Relaxed structures from a DFT study of interstitial B at the (112)[1-10] symmetric tilt grain boundary in C11b MoSi2

They can include metastable forms and reference structures, such as a clean host or a free molecule. Learned potentials proposed many of the starting structures, and made any amorphous part.

A periodic cell (1 B, 56 Mo and 112 Si atoms), relaxed in r2SCAN with the first 20 atoms held:
169
Lattice="9.056 0 0 4.528 9.0347 0 0 0 28.2001" pbc="T T T"
Mo 1.132 0.516 0
Mo 5.66 0.516 0
Mo 5.66 5.033 0
Mo 10.188 5.033 0
Si 3.396 4.014 1.13
Si 7.924 4.014 1.13
Si 7.924 8.532 1.13
Si 12.452 8.532 1.13
Si 5.66 2.734 1.343
Si 10.188 2.734 1.343
Si 5.66 7.251 1.343
Si 10.188 7.251 1.343
Si 5.66 2.734 26.857
Si 10.188 2.734 26.857
Si 5.66 7.251 26.857
Si 10.188 7.251 26.857
Si 3.396 4.014 27.07
Si 7.924 4.014 27.07
Si 7.924 8.532 27.07
Si 12.452 8.532 27.07
Mo 3.396 1.692 2.202
Mo 7.924 1.692 2.202
Mo 3.396 6.209 2.202
Mo 7.924 6.209 2.202
Si 1.132 0.558 2.74
Si 5.66 0.559 2.741
Si 5.66 5.076 2.741
Si 10.188 5.076 2.741
Si 3.397 3.957 3.553
Si 7.924 3.957 3.553
Si 7.924 8.474 3.553
Si 12.452 8.474 3.553
Mo 5.661 2.822 4.091
Mo 10.188 2.821 4.09
Mo 5.66 7.339 4.09
Mo 10.188 7.34 4.09
Si 3.397 1.703 4.737
Si 7.924 1.703 4.737
Si 3.396 6.221 4.738
Si 7.925 6.221 4.738
Si 1.132 0.551 5.404
Si 5.66 0.553 5.405
Si 5.66 5.07 5.405
Si 10.188 5.07 5.403
Mo 3.396 3.957 6.087
Mo 7.925 3.957 6.087
Mo 7.925 8.474 6.088
Mo 12.451 8.474 6.088
Si 5.66 2.838 6.695
Si 10.188 2.836 6.686
Si 5.66 7.352 6.693
Si 10.188 7.355 6.695
Si 3.398 1.688 7.386
Si 7.923 1.688 7.386
Si 3.396 6.205 7.387
Si 7.924 6.205 7.387
Mo 1.132 0.568 8.009
Mo 5.66 0.572 8.015
Mo 5.66 5.088 8.01
Mo 10.188 5.086 8.015
Si 3.4 3.975 8.68
Si 7.92 3.975 8.68
Si 7.924 8.49 8.677
Si 12.453 8.49 8.677
Si 5.66 2.824 9.35
Si 10.188 2.807 9.299
Si 5.66 7.338 9.345
Si 10.188 7.343 9.346
Mo 3.384 1.711 10.011
Mo 7.936 1.711 10.011
Mo 3.392 6.218 10.011
Mo 7.928 6.218 10.011
Si 1.132 0.569 10.539
Si 5.66 0.57 10.538
Si 5.66 5.088 10.545
Si 10.188 5.086 10.528
Si 3.41 3.967 11.335
Si 7.91 3.967 11.335
Si 7.922 8.481 11.342
Si 12.454 8.481 11.342
Mo 5.66 2.839 11.894
Mo 5.66 7.348 11.882
Mo 10.188 7.36 11.883
Mo 10.188 2.833 11.958
Si 3.433 1.758 12.729
Si 7.887 1.758 12.729
Si 3.406 6.308 12.748
Si 7.914 6.308 12.747
Si 1.131 0.496 12.971
Si 5.66 0.511 12.97
Si 5.66 5.062 12.993
Si 10.189 5.098 12.956
B 10.187 3.173 14.1
Mo 3.281 3.962 14.1
Mo 8.038 3.962 14.1
Mo 7.921 8.541 14.1
Mo 12.454 8.541 14.1
Si 1.131 0.496 15.228
Si 5.659 0.511 15.23
Si 5.66 5.063 15.207
Si 10.188 5.098 15.243
Si 3.432 1.758 15.47
Si 7.887 1.758 15.471
Si 3.406 6.308 15.452
Si 7.914 6.308 15.452
Mo 10.187 2.833 16.242
Mo 5.659 2.839 16.306
Mo 5.66 7.348 16.318
Mo 10.188 7.36 16.317
Si 3.409 3.967 16.865
Si 7.909 3.967 16.865
Si 7.921 8.481 16.858
Si 12.454 8.481 16.858
Si 1.132 0.569 17.661
Si 5.66 0.57 17.662
Si 5.66 5.088 17.655
Si 10.188 5.086 17.671
Mo 3.384 1.711 18.189
Mo 7.935 1.711 18.189
Mo 3.392 6.218 18.189
Mo 7.928 6.218 18.189
Si 5.66 2.824 18.85
Si 10.188 2.807 18.901
Si 5.66 7.338 18.855
Si 10.188 7.343 18.854
Si 3.4 3.975 19.52
Si 7.92 3.975 19.52
Si 7.924 8.49 19.523
Si 12.452 8.49 19.523
Mo 1.132 0.568 20.191
Mo 5.66 0.572 20.185
Mo 5.66 5.088 20.19
Mo 10.188 5.086 20.185
Si 3.397 1.688 20.814
Si 7.922 1.688 20.814
Si 3.396 6.205 20.813
Si 7.924 6.205 20.813
Si 5.66 2.838 21.504
Si 10.188 2.836 21.514
Si 5.66 7.352 21.507
Si 10.188 7.355 21.505
Mo 3.396 3.958 22.112
Mo 7.924 3.958 22.112
Mo 7.925 8.475 22.112
Mo 12.451 8.475 22.112
Si 1.132 0.551 22.796
Si 5.66 0.553 22.795
Si 5.66 5.07 22.795
Si 10.188 5.07 22.797
Si 3.397 1.703 23.463
Si 7.924 1.703 23.463
Si 3.396 6.221 23.462
Si 7.924 6.221 23.462
Mo 5.66 2.822 24.108
Mo 10.188 2.821 24.11
Mo 5.66 7.339 24.11
Mo 10.188 7.34 24.109
Si 3.397 3.957 24.647
Si 7.924 3.957 24.647
Si 7.924 8.474 24.647
Si 12.452 8.474 24.647
Si 1.132 0.558 25.459
Si 5.66 0.559 25.459
Si 5.66 5.076 25.459
Si 10.188 5.076 25.459
Mo 3.396 1.692 25.998
Mo 7.924 1.692 25.998
Mo 3.396 6.209 25.998
Mo 7.924 6.209 25.998

A periodic cell (1 B, 56 Mo and 112 Si atoms), relaxed in r2SCAN with the first 20 atoms held:
169
Lattice="9.056 0 0 4.528 9.0347 0 0 0 28.2001" pbc="T T T"
Mo 1.132 0.516 0
Mo 5.66 0.516 0
Mo 5.66 5.033 0
Mo 10.188 5.033 0
Si 3.396 4.014 1.13
Si 7.924 4.014 1.13
Si 7.924 8.532 1.13
Si 12.452 8.532 1.13
Si 5.66 2.734 1.343
Si 10.188 2.734 1.343
Si 5.66 7.251 1.343
Si 10.188 7.251 1.343
Si 5.66 2.734 26.857
Si 10.188 2.734 26.857
Si 5.66 7.251 26.857
Si 10.188 7.251 26.857
Si 3.396 4.014 27.07
Si 7.924 4.014 27.07
Si 7.924 8.532 27.07
Si 12.452 8.532 27.07
Mo 3.397 1.692 2.203
Mo 7.925 1.692 2.203
Mo 3.397 6.209 2.203
Mo 7.925 6.209 2.203
Si 1.133 0.558 2.742
Si 5.661 0.558 2.741
Si 5.661 5.076 2.742
Si 10.189 5.076 2.742
Si 3.397 3.957 3.554
Si 7.925 3.956 3.554
Si 7.925 8.473 3.554
Si 12.453 8.473 3.554
Mo 5.661 2.822 4.092
Mo 10.189 2.821 4.092
Mo 5.661 7.339 4.092
Mo 10.189 7.338 4.092
Si 3.397 1.702 4.737
Si 7.925 1.702 4.74
Si 3.397 6.22 4.739
Si 7.925 6.219 4.739
Si 1.132 0.552 5.407
Si 5.661 0.551 5.405
Si 5.661 5.069 5.406
Si 10.189 5.068 5.407
Mo 3.397 3.956 6.089
Mo 7.925 3.956 6.09
Mo 7.925 8.473 6.088
Mo 12.452 8.474 6.09
Si 5.662 2.837 6.695
Si 10.188 2.836 6.698
Si 5.661 7.354 6.696
Si 10.188 7.352 6.696
Si 3.398 1.683 7.376
Si 7.925 1.687 7.389
Si 3.397 6.204 7.391
Si 7.925 6.203 7.391
Mo 1.133 0.57 8.014
Mo 5.66 0.57 8.013
Mo 5.659 5.085 8.013
Mo 10.191 5.084 8.018
Si 3.398 3.97 8.677
Si 7.925 3.971 8.681
Si 7.924 8.487 8.677
Si 12.455 8.489 8.678
Si 5.665 2.823 9.341
Si 10.187 7.335 9.347
Si 10.19 2.817 9.351
Si 5.659 7.338 9.35
Mo 3.393 1.702 10.011
Mo 7.93 1.708 10.015
Mo 3.394 6.217 10.017
Mo 7.925 6.218 10.008
Si 1.139 0.566 10.544
Si 5.666 0.559 10.528
Si 5.666 5.09 10.539
Si 10.184 5.082 10.544
Si 3.398 3.984 11.346
Si 7.937 3.976 11.349
Si 7.918 8.464 11.339
Si 12.441 8.468 11.326
Mo 5.666 2.838 11.88
Mo 10.189 2.819 11.946
Mo 5.658 7.349 11.893
Mo 10.183 7.347 11.893
Si 3.521 1.74 12.576
Si 7.872 1.809 12.74
Si 3.386 6.294 12.766
Si 7.911 6.33 12.775
Si 0.953 0.498 12.966
Si 5.683 0.493 12.965
Si 5.655 5.033 12.967
Si 10.158 5.047 12.976
B 2.093 1.845 14.099
Mo 3.364 3.989 14.1
Mo 7.902 4.02 14.1
Mo 12.41 8.539 14.1
Mo 7.974 8.581 14.099
Si 0.953 0.499 15.233
Si 5.683 0.493 15.234
Si 5.655 5.033 15.233
Si 10.158 5.047 15.223
Si 3.386 6.294 15.433
Si 7.911 6.33 15.424
Si 7.872 1.809 15.459
Si 3.52 1.74 15.623
Mo 5.666 2.838 16.319
Mo 10.189 2.819 16.253
Mo 5.658 7.349 16.307
Mo 10.183 7.347 16.306
Si 3.398 3.984 16.853
Si 7.937 3.976 16.85
Si 7.918 8.464 16.86
Si 12.441 8.468 16.873
Si 1.139 0.566 17.656
Si 5.666 0.559 17.672
Si 5.666 5.09 17.661
Si 10.184 5.083 17.655
Mo 3.393 1.703 18.188
Mo 7.93 1.708 18.184
Mo 3.394 6.218 18.182
Mo 7.925 6.219 18.191
Si 10.19 2.817 18.849
Si 5.659 7.338 18.849
Si 5.665 2.823 18.858
Si 10.186 7.335 18.853
Si 3.397 3.97 19.522
Si 7.924 3.972 19.518
Si 7.924 8.487 19.523
Si 12.455 8.49 19.521
Mo 1.133 0.57 20.185
Mo 5.66 0.57 20.187
Mo 5.659 5.085 20.187
Mo 10.191 5.084 20.181
Si 3.398 1.683 20.823
Si 7.925 1.687 20.81
Si 3.397 6.204 20.809
Si 7.925 6.203 20.808
Si 5.661 2.837 21.505
Si 10.188 2.837 21.502
Si 5.661 7.354 21.503
Si 10.189 7.353 21.504
Mo 3.397 3.957 22.11
Mo 7.925 3.957 22.11
Mo 7.925 8.473 22.112
Mo 12.452 8.474 22.11
Si 1.132 0.552 22.793
Si 5.661 0.551 22.795
Si 5.661 5.069 22.794
Si 10.189 5.068 22.793
Si 3.397 1.702 23.463
Si 7.925 1.703 23.46
Si 3.397 6.22 23.46
Si 7.925 6.219 23.46
Mo 5.661 2.822 24.108
Mo 10.189 2.822 24.108
Mo 5.661 7.339 24.108
Mo 10.189 7.339 24.108
Si 3.397 3.957 24.646
Si 7.925 3.956 24.646
Si 7.925 8.473 24.646
Si 12.453 8.473 24.645
Si 1.133 0.558 25.457
Si 5.661 0.558 25.458
Si 5.661 5.076 25.457
Si 10.189 5.076 25.457
Mo 3.397 1.692 25.997
Mo 7.925 1.692 25.997
Mo 3.397 6.209 25.997
Mo 7.925 6.209 25.997

A periodic cell (1 B, 56 Mo and 112 Si atoms), relaxed in r2SCAN with the first 20 atoms held:
169
Lattice="9.056 0 0 4.528 9.0347 0 0 0 28.2001" pbc="T T T"
Mo 1.132 0.516 0
Mo 5.66 0.516 0
Mo 5.66 5.033 0
Mo 10.188 5.033 0
Si 3.396 4.014 1.13
Si 7.924 4.014 1.13
Si 7.924 8.532 1.13
Si 12.452 8.532 1.13
Si 5.66 2.734 1.343
Si 10.188 2.734 1.343
Si 5.66 7.251 1.343
Si 10.188 7.251 1.343
Si 5.66 2.734 26.857
Si 10.188 2.734 26.857
Si 5.66 7.251 26.857
Si 10.188 7.251 26.857
Si 3.396 4.014 27.07
Si 7.924 4.014 27.07
Si 7.924 8.532 27.07
Si 12.452 8.532 27.07
Mo 3.388 1.693 2.201
Mo 7.915 1.693 2.201
Mo 3.387 6.21 2.201
Mo 7.916 6.21 2.201
Si 1.123 0.561 2.745
Si 5.651 0.559 2.745
Si 5.651 5.077 2.744
Si 10.179 5.077 2.748
Si 3.382 3.958 3.556
Si 7.912 3.957 3.555
Si 7.912 8.475 3.554
Si 12.439 8.475 3.555
Mo 5.646 2.823 4.089
Mo 10.174 2.823 4.09
Mo 5.646 7.34 4.089
Mo 10.175 7.339 4.092
Si 3.381 1.704 4.74
Si 7.908 1.704 4.74
Si 3.38 6.221 4.742
Si 7.909 6.221 4.739
Si 1.114 0.554 5.408
Si 5.642 0.553 5.408
Si 5.641 5.071 5.406
Si 10.17 5.073 5.422
Mo 3.375 3.958 6.089
Mo 7.905 3.958 6.086
Mo 7.905 8.475 6.086
Mo 12.431 8.474 6.088
Si 5.638 2.837 6.697
Si 10.166 2.84 6.696
Si 5.638 7.354 6.695
Si 10.167 7.353 6.702
Si 3.371 1.692 7.391
Si 7.901 1.691 7.39
Si 3.37 6.203 7.395
Si 7.901 6.203 7.383
Mo 1.106 0.568 8.006
Mo 5.634 0.569 8.013
Mo 5.634 5.087 8.007
Mo 10.162 5.09 8.031
Si 3.365 3.978 8.697
Si 7.901 3.977 8.689
Si 7.896 8.491 8.68
Si 12.423 8.488 8.685
Si 5.63 2.819 9.339
Si 10.161 2.837 9.323
Si 5.627 7.341 9.342
Si 10.157 7.318 9.349
Mo 3.366 1.707 10.004
Mo 7.894 1.707 10.001
Mo 3.36 6.22 10.024
Mo 7.891 6.225 10.006
Si 1.095 0.576 10.541
Si 5.628 0.572 10.537
Si 5.62 5.07 10.522
Si 10.162 5.094 10.692
Si 7.911 3.962 11.341
Si 7.883 8.503 11.335
Si 12.409 8.485 11.341
Si 3.341 3.974 11.371
Mo 5.632 2.825 11.884
Mo 10.157 2.777 11.862
Mo 5.61 7.352 11.872
Mo 10.138 7.386 11.927
Si 7.776 6.258 12.572
Si 3.402 1.774 12.738
Si 7.865 1.775 12.726
Si 3.34 6.274 12.718
Si 5.593 5.029 12.943
Si 1.117 0.508 12.952
Si 5.645 0.537 12.968
Si 10.139 3.842 14.008
Si 9.665 6.186 14.028
Mo 7.702 3.994 14.064
Mo 7.931 8.525 14.099
Mo 12.447 8.529 14.109
Mo 3.556 3.974 14.168
Si 1.131 0.525 15.228
Si 5.682 0.495 15.228
Si 5.632 5.014 15.255
Si 7.902 1.783 15.442
B 10.838 5.094 15.406
Si 3.482 6.315 15.439
Si 3.456 1.751 15.455
Si 7.805 6.253 15.579
Mo 5.685 2.809 16.322
Mo 10.223 2.881 16.268
Mo 10.233 7.298 16.259
Mo 5.679 7.364 16.32
Si 7.946 3.959 16.848
Si 7.953 8.485 16.85
Si 3.453 3.951 16.904
Si 12.464 8.482 16.857
Si 10.205 5.087 17.557
Si 1.157 0.58 17.653
Si 5.685 0.558 17.657
Si 5.689 5.076 17.678
Mo 3.41 1.701 18.186
Mo 7.959 1.706 18.181
Mo 3.421 6.227 18.202
Mo 7.956 6.216 18.182
Si 5.685 2.815 18.863
Si 10.212 2.832 18.862
Si 5.678 7.342 18.855
Si 10.214 7.315 18.857
Si 3.412 3.974 19.526
Si 7.948 3.974 19.512
Si 7.944 8.483 19.518
Si 12.476 8.49 19.519
Mo 1.153 0.569 20.187
Mo 5.68 0.567 20.175
Mo 5.683 5.085 20.189
Mo 10.207 5.087 20.174
Si 3.413 1.685 20.812
Si 7.944 1.687 20.807
Si 3.415 6.205 20.809
Si 7.943 6.2 20.817
Si 5.677 2.834 21.504
Si 10.204 2.836 21.503
Si 5.676 7.355 21.504
Si 10.205 7.352 21.499
Mo 3.413 3.956 22.11
Mo 7.939 3.955 22.109
Mo 7.941 8.473 22.108
Mo 12.466 8.475 22.11
Si 1.146 0.552 22.792
Si 5.675 0.55 22.792
Si 5.674 5.069 22.795
Si 10.202 5.071 22.783
Si 3.409 1.702 23.46
Si 7.936 1.702 23.459
Si 3.408 6.22 23.46
Si 7.937 6.219 23.461
Mo 5.671 2.821 24.108
Mo 10.199 2.822 24.106
Mo 5.671 7.339 24.107
Mo 10.199 7.338 24.106
Si 3.406 3.956 24.646
Si 7.935 3.956 24.645
Si 7.935 8.473 24.645
Si 12.462 8.473 24.645
Si 1.14 0.559 25.457
Si 5.668 0.558 25.457
Si 5.668 5.076 25.458
Si 10.196 5.076 25.455
Mo 3.403 1.692 25.997
Mo 7.931 1.692 25.997
Mo 3.403 6.209 25.997
Mo 7.931 6.209 25.997

A periodic cell (56 Mo and 112 Si atoms), relaxed in r2SCAN with the first 20 atoms held:
168
Lattice="9.056 0 0 4.528 9.0347 0 0 0 28.2001" pbc="T T T"
Mo 1.132 0.516 0
Mo 5.66 0.516 0
Mo 5.66 5.033 0
Mo 10.188 5.033 0
Si 3.396 4.014 1.13
Si 7.924 4.014 1.13
Si 7.924 8.532 1.13
Si 12.452 8.532 1.13
Si 5.66 2.734 1.343
Si 10.188 2.734 1.343
Si 5.66 7.251 1.343
Si 10.188 7.251 1.343
Si 5.66 2.734 26.857
Si 10.188 2.734 26.857
Si 5.66 7.251 26.857
Si 10.188 7.251 26.857
Si 3.396 4.014 27.07
Si 7.924 4.014 27.07
Si 7.924 8.532 27.07
Si 12.452 8.532 27.07
Mo 3.396 1.692 2.205
Mo 7.924 1.692 2.205
Mo 3.396 6.21 2.205
Mo 7.924 6.21 2.205
Si 5.66 0.559 2.75
Si 5.66 5.076 2.749
Si 1.132 0.56 2.751
Si 10.188 5.076 2.753
Si 3.395 3.956 3.561
Si 7.924 3.956 3.561
Si 7.923 8.473 3.56
Si 12.451 8.473 3.56
Mo 5.66 2.821 4.096
Mo 10.188 2.821 4.098
Mo 5.66 7.339 4.096
Mo 10.188 7.337 4.098
Si 3.395 1.702 4.749
Si 7.924 1.702 4.749
Si 3.395 6.219 4.749
Si 7.924 6.219 4.749
Si 1.131 0.553 5.42
Si 5.659 0.551 5.416
Si 5.659 5.069 5.417
Si 10.187 5.069 5.431
Mo 3.394 3.955 6.097
Mo 7.924 3.955 6.097
Mo 7.924 8.471 6.095
Mo 12.45 8.471 6.095
Si 5.659 2.835 6.709
Si 10.187 2.835 6.713
Si 10.187 7.349 6.708
Si 5.659 7.352 6.709
Si 3.393 1.688 7.403
Si 7.925 1.688 7.403
Si 3.394 6.2 7.405
Si 7.924 6.2 7.405
Mo 1.131 0.564 8.02
Mo 5.659 0.566 8.019
Mo 5.659 5.083 8.019
Mo 10.187 5.082 8.047
Si 3.39 3.971 8.709
Si 7.928 3.971 8.709
Si 7.922 8.487 8.696
Si 12.452 8.487 8.696
Si 10.187 7.309 9.339
Si 5.659 2.817 9.354
Si 10.187 2.837 9.372
Si 5.659 7.337 9.367
Mo 3.394 1.7 10.015
Mo 7.924 1.7 10.015
Mo 3.391 6.217 10.032
Mo 7.926 6.218 10.032
Si 5.659 0.569 10.542
Si 5.659 5.066 10.539
Si 1.131 0.583 10.562
Si 10.187 5.092 10.707
Si 7.915 8.481 11.347
Si 12.458 8.481 11.347
Si 3.368 3.961 11.387
Si 7.949 3.961 11.387
Mo 5.658 2.816 11.892
Mo 10.187 2.788 11.924
Mo 5.658 7.34 11.9
Mo 10.186 7.398 11.908
Si 3.419 1.751 12.743
Si 7.898 1.751 12.743
Si 3.41 6.241 12.707
Si 7.906 6.241 12.706
Si 1.13 0.495 12.972
Si 5.658 0.534 12.972
Si 5.658 5.013 12.958
Mo 3.542 3.928 14.1
Mo 7.774 3.928 14.1
Si 10.187 4.069 14.1
Si 10.183 6.439 14.1
Mo 7.965 8.484 14.1
Mo 12.407 8.484 14.1
Si 1.13 0.495 15.229
Si 5.658 0.535 15.228
Si 5.658 5.013 15.242
Si 3.419 1.751 15.457
Si 7.897 1.751 15.457
Si 3.409 6.241 15.493
Si 7.906 6.241 15.494
Mo 5.658 2.816 16.308
Mo 10.186 2.788 16.276
Mo 5.658 7.34 16.3
Mo 10.186 7.399 16.292
Si 3.368 3.961 16.813
Si 7.948 3.961 16.813
Si 7.915 8.481 16.853
Si 12.457 8.481 16.853
Si 10.187 5.092 17.492
Si 1.13 0.583 17.638
Si 5.658 0.569 17.658
Si 5.658 5.067 17.661
Mo 3.393 1.7 18.185
Mo 7.924 1.7 18.185
Mo 3.391 6.217 18.168
Mo 7.926 6.218 18.168
Si 5.659 2.817 18.846
Si 10.187 2.837 18.828
Si 5.659 7.337 18.833
Si 10.187 7.309 18.861
Si 3.39 3.971 19.491
Si 7.928 3.971 19.491
Si 7.921 8.487 19.504
Si 12.452 8.487 19.504
Mo 1.131 0.564 20.18
Mo 5.659 0.566 20.181
Mo 5.659 5.083 20.181
Mo 10.187 5.082 20.153
Si 3.393 1.688 20.797
Si 7.925 1.688 20.797
Si 3.394 6.2 20.795
Si 7.924 6.2 20.795
Si 5.659 2.835 21.491
Si 10.187 2.835 21.487
Si 10.187 7.349 21.492
Si 5.659 7.352 21.491
Mo 3.394 3.955 22.103
Mo 7.924 3.955 22.103
Mo 7.924 8.471 22.105
Mo 12.45 8.471 22.105
Si 1.131 0.553 22.78
Si 5.659 0.551 22.784
Si 5.659 5.069 22.783
Si 10.187 5.069 22.769
Si 3.395 1.702 23.451
Si 7.924 1.702 23.451
Si 3.395 6.219 23.451
Si 7.923 6.219 23.451
Mo 5.659 2.821 24.104
Mo 10.187 2.821 24.102
Mo 5.659 7.339 24.104
Mo 10.187 7.338 24.102
Si 3.395 3.956 24.639
Si 7.924 3.956 24.639
Si 7.923 8.473 24.64
Si 12.451 8.473 24.64
Si 1.132 0.56 25.449
Si 10.188 5.077 25.447
Si 5.66 0.559 25.45
Si 5.66 5.076 25.451
Mo 3.396 1.692 25.995
Mo 7.924 1.692 25.995
Mo 3.396 6.21 25.995
Mo 7.924 6.21 25.995

A periodic cell (1 B, 56 Mo and 112 Si atoms), relaxed in r2SCAN with the first 20 atoms held:
169
Lattice="9.056 0 0 4.528 9.0347 0 0 0 28.2001" pbc="T T T"
Mo 1.132 0.516 0
Mo 5.66 0.516 0
Mo 5.66 5.033 0
Mo 10.188 5.033 0
Si 3.396 4.014 1.13
Si 7.924 4.014 1.13
Si 7.924 8.532 1.13
Si 12.452 8.532 1.13
Si 5.66 2.734 1.343
Si 10.188 2.734 1.343
Si 5.66 7.251 1.343
Si 10.188 7.251 1.343
Si 5.66 2.734 26.857
Si 10.188 2.734 26.857
Si 5.66 7.251 26.857
Si 10.188 7.251 26.857
Si 3.396 4.014 27.07
Si 7.924 4.014 27.07
Si 7.924 8.532 27.07
Si 12.452 8.532 27.07
Mo 3.396 1.691 2.21
Mo 7.922 1.69 2.208
Mo 3.395 6.208 2.21
Mo 7.923 6.209 2.207
Si 1.131 0.555 2.731
Si 5.659 0.553 2.733
Si 5.658 5.072 2.73
Si 10.188 5.074 2.736
Si 7.921 3.95 3.536
Si 3.394 3.953 3.552
Si 7.923 8.47 3.553
Si 12.449 8.468 3.551
Mo 5.658 2.818 4.099
Mo 10.186 2.819 4.096
Mo 5.659 7.335 4.097
Mo 10.185 7.334 4.103
Si 3.394 1.697 4.735
Si 7.921 1.693 4.729
Si 3.393 6.214 4.736
Si 7.922 6.215 4.73
Si 1.133 0.54 5.394
Si 5.659 0.542 5.401
Si 5.65 5.064 5.391
Si 10.185 5.069 5.411
Mo 7.922 3.949 6.074
Mo 3.389 3.957 6.099
Mo 7.925 8.465 6.101
Mo 12.45 8.467 6.094
Si 5.643 2.823 6.679
Si 10.188 2.827 6.665
Si 5.654 7.339 6.682
Si 10.188 7.347 6.699
Si 3.413 1.673 7.379
Si 7.925 1.655 7.37
Si 3.37 6.209 7.394
Si 7.921 6.205 7.381
Mo 1.141 0.554 8.008
Mo 5.663 0.562 8.027
Mo 5.646 5.09 8.012
Mo 10.166 5.059 8.056
Si 7.737 3.918 8.506
Si 3.419 3.986 8.683
Si 7.935 8.478 8.693
Si 12.469 8.498 8.692
Si 10.362 2.697 9.227
Si 5.633 2.812 9.369
Si 5.693 7.335 9.352
Si 10.195 7.363 9.36
Mo 3.405 1.696 10.017
Mo 7.937 1.749 10.004
B 9.01 3.949 10.019
Mo 3.423 6.24 10.002
Mo 7.948 6.169 10.026
Si 1.133 0.547 10.553
Si 5.69 0.575 10.568
Si 5.652 5.092 10.56
Si 10.381 5.238 10.659
Si 3.41 3.965 11.381
Si 7.933 8.48 11.371
Si 12.46 8.5 11.371
Si 7.781 4.022 11.612
Mo 10.152 2.86 11.844
Mo 5.64 2.839 11.901
Mo 5.666 7.361 11.891
Mo 10.196 7.366 11.913
Si 3.372 1.793 12.783
Si 7.914 1.786 12.809
Si 3.399 6.33 12.806
Si 7.917 6.333 12.809
Si 1.128 0.533 12.988
Si 5.642 0.534 13.003
Si 10.192 5.03 13.037
Si 5.605 5.052 13.01
Mo 3.389 4.026 14.09
Mo 7.923 4.026 14.132
Mo 7.917 8.55 14.104
Mo 12.447 8.551 14.095
Si 1.131 0.53 15.249
Si 5.656 0.531 15.257
Si 5.672 5.048 15.261
Si 10.184 5.053 15.278
Si 3.394 1.806 15.472
Si 7.923 1.801 15.484
Si 3.395 6.324 15.475
Si 7.922 6.327 15.48
Mo 5.661 2.847 16.321
Mo 10.185 2.847 16.321
Mo 5.656 7.366 16.317
Mo 10.185 7.366 16.321
Si 3.395 3.976 16.869
Si 7.922 3.974 16.891
Si 7.921 8.496 16.872
Si 12.449 8.494 16.872
Si 1.129 0.578 17.676
Si 5.657 0.578 17.679
Si 5.655 5.096 17.68
Si 10.187 5.094 17.689
Mo 3.393 1.715 18.201
Mo 7.922 1.714 18.203
Mo 3.394 6.232 18.2
Mo 7.921 6.233 18.204
Si 5.657 2.831 18.864
Si 10.186 2.829 18.865
Si 5.658 7.349 18.862
Si 10.185 7.35 18.864
Si 3.394 3.981 19.53
Si 7.921 3.981 19.534
Si 7.922 8.499 19.53
Si 12.45 8.497 19.53
Mo 1.13 0.577 20.2
Mo 5.658 0.577 20.201
Mo 5.658 5.094 20.201
Mo 10.186 5.094 20.202
Si 3.394 1.695 20.82
Si 7.922 1.694 20.821
Si 3.394 6.212 20.82
Si 7.922 6.213 20.821
Si 5.658 2.844 21.511
Si 10.186 2.843 21.512
Si 5.658 7.361 21.511
Si 10.186 7.361 21.512
Mo 3.394 3.963 22.122
Mo 7.922 3.963 22.122
Mo 7.922 8.48 22.122
Mo 12.45 8.48 22.122
Si 1.131 0.558 22.8
Si 5.659 0.558 22.801
Si 5.659 5.075 22.801
Si 10.187 5.075 22.802
Si 3.395 1.708 23.466
Si 7.923 1.708 23.467
Si 3.395 6.225 23.467
Si 7.923 6.225 23.467
Mo 5.659 2.825 24.118
Mo 10.187 2.825 24.118
Mo 5.659 7.343 24.117
Mo 10.187 7.343 24.118
Si 3.395 3.961 24.65
Si 7.923 3.961 24.65
Si 7.923 8.478 24.65
Si 12.451 8.478 24.65
Si 1.132 0.562 25.458
Si 5.66 0.562 25.458
Si 5.66 5.079 25.458
Si 10.188 5.079 25.459
Mo 3.396 1.694 26.004
Mo 7.924 1.694 26.004
Mo 3.396 6.211 26.004
Mo 7.924 6.211 26.004
